Relaxed structures: Im-3m Na(100) on P-6m2 MoP(10-11)

6 cells of Na(100) on 8 of MoP(10-11), with [001] along [10-1-2]; the film is strained by +2.9% and +1.2% in the plane and −2.4% along its normal. The learned potential PET-MAD placed the film on the substrate, for up to three pairs of terminations. DFT then relaxed up to 6 Å on each side of the interface, with the rest of the substrate held and the rest of the film rigid, and the same atoms of each slab alone.

The interface (Mo48Na36P48), relaxed in r2SCAN+rVV10:
132
Lattice="0 8.4695 0 -12.9169 0 0 0 0 35.84" pbc="T T F"
P -9.69 1.174 6.59
P -6.461 1.174 6.59
P -3.232 1.174 6.59
P -0.002 1.174 6.59
P -11.305 5.409 6.59
P -8.075 5.409 6.59
P -4.846 5.409 6.59
P -1.617 5.409 6.59
Mo -9.69 3.618 7.1
Mo -6.461 3.618 7.1
Mo -3.231 3.618 7.1
Mo -0.002 3.618 7.1
Mo -11.304 7.853 7.1
Mo -8.075 7.853 7.1
Mo -4.846 7.853 7.1
Mo -1.617 7.853 7.1
P -11.305 2.971 8.73
P -8.076 2.971 8.73
P -4.847 2.971 8.73
P -1.618 2.971 8.73
P -9.691 7.205 8.73
P -6.461 7.205 8.73
P -3.232 7.205 8.73
P -0.003 7.205 8.73
Mo -9.69 1.138 9.091
Mo -6.46 1.138 9.091
Mo -3.231 1.138 9.091
Mo -0.002 1.138 9.091
Mo -11.304 5.373 9.091
Mo -8.075 5.373 9.091
Mo -4.846 5.373 9.091
Mo -1.617 5.373 9.091
P -11.305 0.536 10.822
P -8.076 0.536 10.822
P -4.847 0.536 10.822
P -1.617 0.536 10.822
P -9.69 4.771 10.822
P -6.461 4.771 10.822
P -3.232 4.771 10.822
P -0.003 4.771 10.822
Mo -11.303 2.959 11.18
Mo -8.074 2.959 11.18
Mo -4.845 2.959 11.18
Mo -1.616 2.959 11.18
Mo -9.689 7.194 11.18
Mo -6.46 7.194 11.18
Mo -3.23 7.194 11.18
Mo -0.001 7.194 11.18
P -9.688 2.364 12.941
P -6.46 2.365 12.941
P -3.229 2.367 12.939
P -0.001 2.366 12.943
P -11.304 6.602 12.939
P -8.073 6.6 12.941
P -4.845 6.599 12.941
P -1.615 6.601 12.943
Mo -11.305 0.556 13.261
Mo -8.075 0.554 13.258
Mo -4.843 0.556 13.255
Mo -1.613 0.556 13.257
Mo -9.69 4.791 13.255
Mo -6.458 4.789 13.258
Mo -3.227 4.79 13.261
Mo -0.002 4.791 13.257
P -11.306 4.169 14.986
P -8.077 4.18 14.997
P -4.839 4.179 15.007
P -1.611 4.178 15.011
P -9.692 8.414 15.007
P -6.455 8.414 14.997
P -3.225 8.403 14.986
P -0.004 8.412 15.011
Mo -9.686 2.384 15.369
Mo -6.457 2.388 15.369
Mo -3.223 2.379 15.37
Mo -0.005 2.38 15.373
Mo -11.308 6.614 15.37
Mo -8.074 6.623 15.369
Mo -4.845 6.618 15.369
Mo -1.609 6.615 15.373
P -8.07 1.737 17.314
P -4.802 1.736 17.327
Mo -11.303 4.135 17.286
Mo -8.088 4.169 17.305
Mo -4.827 4.161 17.319
Mo -1.612 4.155 17.323
P -9.728 5.971 17.329
P -6.46 5.972 17.315
Mo -9.703 8.396 17.319
Mo -6.442 8.403 17.304
Mo -3.226 8.369 17.286
Mo 0 8.389 17.323
P -11.31 1.721 17.406
P -1.637 1.728 17.357
P -12.893 5.963 17.357
P -3.219 5.956 17.407
Na -6.332 2.477 19.494
Na -8.193 6.716 19.496
Na -9.55 2.557 19.564
Na -0.134 2.564 19.58
Na -4.975 6.793 19.562
Na -1.473 6.8 19.583
Na -3.196 1.127 20.113
Na -11.322 5.361 20.112
Na -11.291 0.007 20.27
Na -3.227 4.241 20.266
Na -7.295 0.388 21.806
Na -7.197 4.619 21.798
Na -9.828 2.627 23.12
Na -0.809 2.706 23.066
Na -4.662 6.858 23.12
Na -0.759 6.939 23.069
Na -4.788 2.577 23.233
Na -9.696 6.807 23.231
Na -11.547 0.527 25.291
Na -7.242 0.527 25.291
Na -2.936 0.527 25.291
Na -11.547 4.762 25.291
Na -7.242 4.762 25.291
Na -2.936 4.762 25.291
Na -9.407 2.63 27.321
Na -5.101 2.63 27.321
Na -0.795 2.63 27.321
Na -9.407 6.865 27.321
Na -5.101 6.865 27.321
Na -0.795 6.865 27.321
Na -11.559 0.516 29.359
Na -7.254 0.516 29.359
Na -2.948 0.516 29.359
Na -11.559 4.751 29.359
Na -7.254 4.751 29.359
Na -2.948 4.751 29.359

The strained slab of Im-3m Na(100) alone (Na36), relaxed in r2SCAN+rVV10:
36
Lattice="0 8.4695 0 -12.9169 0 0 0 0 24" pbc="T T F"
Na -9.396 2.64 6.909
Na -5.086 2.642 6.918
Na -0.776 2.64 6.914
Na -9.389 6.879 6.91
Na -5.084 6.885 6.91
Na -0.773 6.878 6.908
Na -11.551 0.527 8.986
Na -7.241 0.524 8.995
Na -2.927 0.525 8.985
Na -11.555 4.752 8.981
Na -7.241 4.754 8.986
Na -2.926 4.753 8.979
Na -9.397 2.64 10.991
Na -5.082 2.639 10.988
Na -0.785 2.638 10.99
Na -9.398 6.872 10.987
Na -5.083 6.871 10.986
Na -0.782 6.867 10.988
Na -11.544 0.517 13.024
Na -7.239 0.517 13.024
Na -2.933 0.517 13.024
Na -11.544 4.752 13.024
Na -7.239 4.752 13.024
Na -2.933 4.752 13.024
Na -9.403 2.62 15.054
Na -5.098 2.62 15.054
Na -0.792 2.62 15.054
Na -9.403 6.854 15.054
Na -5.098 6.854 15.054
Na -0.792 6.854 15.054
Na -11.556 0.506 17.092
Na -7.25 0.506 17.092
Na -2.945 0.506 17.092
Na -11.556 4.741 17.092
Na -7.25 4.741 17.092
Na -2.945 4.741 17.092
